Relaxed structures: Fm-3m LiI(100) on Fd-3m Si(110)

6 cells of LiI(100) on 5 of Si(110), with [01-3] along [1-11]; the film is strained by +1.7% and −4.1% in the plane and +1.1% along its normal. The learned potential PET-MAD placed the film on the substrate, for up to three pairs of terminations. DFT then relaxed up to 6 Å on each side of the interface, with the rest of the substrate held and the rest of the film rigid, and the same atoms of each slab alone.

The interface (10 H, 42 I, 42 Li and 120 Si atoms), relaxed in r2SCAN+rVV10:
214
Lattice="-7.6806 5.431 0 -3.8403 -10.862 0 0 0 57.6" pbc="T T F"
H -3.832 -8.639 7.044
H -9.589 -6.282 7.044
H -5.749 -6.282 7.044
H -7.672 -3.208 7.044
H -3.832 -3.208 7.044
H -9.589 -0.851 7.044
H -5.749 -0.851 7.044
H -1.909 -0.851 7.044
H -7.672 2.223 7.044
H -3.832 2.223 7.044
Si -3.832 -9.507 8.26
Si -9.593 -5.411 8.259
Si -5.753 -5.411 8.259
Si -1.913 -5.411 8.259
Si -7.672 -4.076 8.26
Si -3.832 -4.076 8.26
Si -5.753 0.02 8.259
Si -1.913 0.02 8.259
Si -7.672 1.355 8.26
Si -3.832 1.355 8.26
Si -7.675 -8.139 10.16
Si -3.834 -8.139 10.16
Si -9.594 -6.785 10.158
Si -5.754 -6.785 10.158
Si -7.675 -2.708 10.16
Si -3.834 -2.708 10.16
Si -9.594 -1.354 10.158
Si -5.754 -1.354 10.158
Si -1.913 -1.354 10.158
Si -7.675 2.723 10.16
Si -3.836 -9.503 12.072
Si -9.598 -5.427 12.073
Si -5.758 -5.427 12.073
Si -1.918 -5.427 12.073
Si -7.677 -4.072 12.072
Si -3.836 -4.072 12.072
Si -5.758 0.004 12.073
Si -1.918 0.004 12.073
Si -7.677 1.359 12.072
Si -3.836 1.359 12.072
Si -3.84 -8.147 13.987
Si -5.76 -6.789 13.987
Si -7.681 -2.716 13.987
Si -3.84 -2.716 13.987
Si -9.601 -1.358 13.987
Si -5.76 -1.358 13.987
Si -1.92 -1.358 13.987
Si -7.681 2.716 13.987
Si -3.84 2.716 13.987
Si -5.76 4.073 13.987
Si -3.84 -9.504 15.907
Si -9.601 -5.431 15.907
Si -5.76 -5.431 15.907
Si -1.92 -5.431 15.907
Si -7.681 -4.073 15.907
Si -3.84 -4.073 15.907
Si -5.76 0 15.907
Si -1.92 0 15.907
Si -7.681 1.358 15.907
Si -3.84 1.358 15.907
Si -3.84 -8.147 17.827
Si -5.76 -6.789 17.827
Si -7.681 -2.716 17.827
Si -3.84 -2.716 17.827
Si -9.601 -1.358 17.827
Si -5.76 -1.358 17.827
Si -1.92 -1.358 17.827
Si -7.681 2.716 17.827
Si -3.84 2.715 17.827
Si -5.76 4.073 17.827
Si -3.84 -9.504 19.747
Si -9.601 -5.431 19.747
Si -5.76 -5.431 19.747
Si -1.92 -5.431 19.747
Si -7.681 -4.073 19.747
Si -3.84 -4.073 19.747
Si -5.76 0 19.747
Si -1.92 0 19.747
Si -7.681 1.358 19.747
Si -3.84 1.358 19.747
Si -3.84 -8.147 21.667
Si -5.76 -6.789 21.667
Si -7.681 -2.716 21.667
Si -3.84 -2.716 21.667
Si -9.601 -1.358 21.667
Si -5.76 -1.358 21.667
Si -1.92 -1.358 21.667
Si -7.681 2.716 21.667
Si -3.84 2.715 21.667
Si -5.76 4.073 21.667
Si -3.84 -9.504 23.587
Si -9.601 -5.431 23.587
Si -5.76 -5.431 23.587
Si -1.92 -5.431 23.587
Si -7.681 -4.073 23.587
Si -3.84 -4.073 23.587
Si -5.76 0 23.587
Si -1.92 0 23.587
Si -7.681 1.358 23.587
Si -3.84 1.358 23.587
Si -3.862 -8.136 25.493
Si -5.789 -6.807 25.491
Si -7.674 -2.68 25.471
Si -3.839 -2.702 25.481
Si -9.607 -1.359 25.501
Si -5.745 -1.342 25.516
Si -7.687 2.699 25.531
Si -5.77 4.061 25.505
Si -1.915 -1.338 25.562
Si -3.858 2.674 25.555
Si -3.865 -9.416 27.447
Si -5.76 -5.467 27.396
Si -1.93 -5.353 27.39
Si -9.637 -5.327 27.356
Si -7.648 -4.092 27.357
Si -3.878 -4.063 27.366
Si -5.796 -0.111 27.517
Si -3.868 1.299 27.529
Si -7.627 1.355 27.468
Si -1.911 -0.011 27.573
Si -7.552 -2.408 28.955
Si -9.734 -1.614 28.98
Si -5.885 4.02 29.106
Si -7.64 -7.909 29.227
Si -1.912 -1.71 29.257
Si -3.886 -2.954 29.396
Si -4.017 -8.178 29.466
Si -5.738 -6.549 29.464
Si -7.615 2.504 29.521
Si -5.61 -1.327 29.595
Li -4.225 -4.891 31.208
I -9.456 -5.321 31.295
Li -4.355 -9.557 31.615
I -4.166 1.968 31.669
I -1.898 -1.021 31.88
Li -6.732 -6.237 32.096
Li -5.714 -0.712 32.17
Li -7.247 2.62 32.181
I -8.324 0.124 32.526
I -6.201 -3.504 32.704
Li -8.92 -2.487 32.829
I -4.117 -7.186 32.925
I -7.101 2.914 35.242
I -5.153 -0.671 35.357
Li -8.204 0.183 35.383
I -7.218 -6.272 35.494
Li -6.086 -3.518 35.549
I -5.206 -9.882 35.602
I -9.007 -2.654 35.638
Li -4.338 -7.065 35.692
I -3.28 -4.341 35.668
Li -2.38 -1.666 35.718
Li -10.047 -5.325 35.787
Li -4.166 1.919 35.756
Li -5.207 -9.831 38.585
I -4.247 -7.116 38.585
Li -7.127 -6.211 38.585
I -10.007 -5.306 38.585
Li -3.287 -4.4 38.585
I -6.167 -3.495 38.585
Li -9.047 -2.59 38.585
I -2.327 -1.685 38.585
Li -5.207 -0.78 38.585
I -8.087 0.125 38.585
I -4.247 1.936 38.585
Li -7.127 2.841 38.585
I -5.207 -9.831 41.604
Li -4.247 -7.116 41.604
I -7.127 -6.211 41.604
Li -10.007 -5.306 41.604
I -3.287 -4.4 41.604
Li -6.167 -3.495 41.604
I -9.047 -2.59 41.604
Li -2.327 -1.685 41.604
I -5.207 -0.78 41.604
Li -8.087 0.125 41.604
Li -4.247 1.936 41.604
I -7.127 2.841 41.604
Li -5.207 -9.831 44.623
I -4.247 -7.116 44.623
Li -7.127 -6.211 44.623
I -10.007 -5.306 44.623
Li -3.287 -4.4 44.623
I -6.167 -3.495 44.623
Li -9.047 -2.59 44.623
I -2.327 -1.685 44.623
Li -5.207 -0.78 44.623
I -8.087 0.125 44.623
I -4.247 1.936 44.623
Li -7.127 2.841 44.623
I -5.201 -9.828 47.565
I -7.121 -6.208 47.565
I -3.28 -4.397 47.565
I -9.041 -2.587 47.565
I -5.201 -0.777 47.565
I -7.121 2.844 47.565
Li -4.227 -7.111 47.705
Li -9.987 -5.301 47.705
Li -6.147 -3.49 47.705
Li -2.307 -1.68 47.705
Li -8.067 0.13 47.705
Li -4.227 1.941 47.705
Li -5.201 -9.833 50.366
Li -7.121 -6.212 50.366
Li -3.281 -4.402 50.366
Li -9.041 -2.592 50.366
Li -5.201 -0.781 50.366
Li -7.121 2.839 50.366
I -4.241 -7.12 50.655
I -10.001 -5.31 50.655
I -6.161 -3.5 50.655
I -2.321 -1.689 50.655
I -8.081 0.121 50.655
I -4.241 1.931 50.655

The strained slab of Fm-3m LiI(100) alone (42 I and 42 Li atoms), relaxed in r2SCAN+rVV10:
84
Lattice="-7.6806 5.431 0 -3.8403 -10.862 0 0 0 32" pbc="T T F"
I -4.272 -7.115 6.942
I -10.034 -5.316 6.94
I -6.192 -3.5 6.942
I -2.35 -1.685 6.939
I -8.117 0.113 6.942
I -4.275 1.93 6.938
Li -5.242 -9.823 7.247
Li -7.157 -6.211 7.248
Li -3.308 -4.406 7.248
Li -9.064 -2.605 7.248
Li -5.241 -0.781 7.247
Li -7.168 2.836 7.245
Li -4.285 -7.116 9.867
Li -10.044 -5.304 9.864
Li -6.2 -3.488 9.873
Li -2.363 -1.687 9.861
Li -8.123 0.126 9.871
Li -4.283 1.94 9.864
I -5.233 -9.84 10.044
I -7.154 -6.212 10.045
I -3.316 -4.408 10.046
I -9.076 -2.597 10.046
I -5.234 -0.778 10.045
I -7.156 2.833 10.043
Li -5.239 -9.835 12.992
I -4.279 -7.12 12.992
Li -7.159 -6.215 12.992
I -10.039 -5.309 12.992
Li -3.319 -4.404 12.992
I -6.199 -3.499 12.992
Li -9.079 -2.594 12.992
I -2.358 -1.689 12.992
Li -5.239 -0.784 12.992
I -8.119 0.122 12.992
I -4.279 1.932 12.992
Li -7.159 2.837 12.992
I -5.239 -9.835 16.011
Li -4.279 -7.12 16.011
I -7.159 -6.215 16.011
Li -10.039 -5.309 16.011
I -3.319 -4.404 16.011
Li -6.199 -3.499 16.011
I -9.079 -2.594 16.011
Li -2.358 -1.689 16.011
I -5.239 -0.784 16.011
Li -8.119 0.122 16.011
Li -4.279 1.932 16.011
I -7.159 2.837 16.011
Li -5.239 -9.835 19.03
I -4.279 -7.12 19.03
Li -7.159 -6.215 19.03
I -10.039 -5.309 19.03
Li -3.319 -4.404 19.03
I -6.199 -3.499 19.03
Li -9.079 -2.594 19.03
I -2.358 -1.689 19.03
Li -5.239 -0.784 19.03
I -8.119 0.122 19.03
I -4.279 1.932 19.03
Li -7.159 2.837 19.03
I -5.232 -9.832 21.972
I -7.153 -6.212 21.972
I -3.312 -4.401 21.972
I -9.073 -2.591 21.972
I -5.232 -0.781 21.972
I -7.153 2.84 21.972
Li -4.258 -7.115 22.113
Li -10.019 -5.305 22.113
Li -6.179 -3.494 22.113
Li -2.338 -1.684 22.113
Li -8.099 0.126 22.113
Li -4.258 1.937 22.113
Li -5.233 -9.837 24.773
Li -7.153 -6.216 24.773
Li -3.313 -4.406 24.773
Li -9.073 -2.596 24.773
Li -5.233 -0.785 24.773
Li -7.153 2.835 24.773
I -4.273 -7.124 25.062
I -10.033 -5.314 25.062
I -6.193 -3.504 25.062
I -2.353 -1.693 25.062
I -8.113 0.117 25.062
I -4.273 1.927 25.062
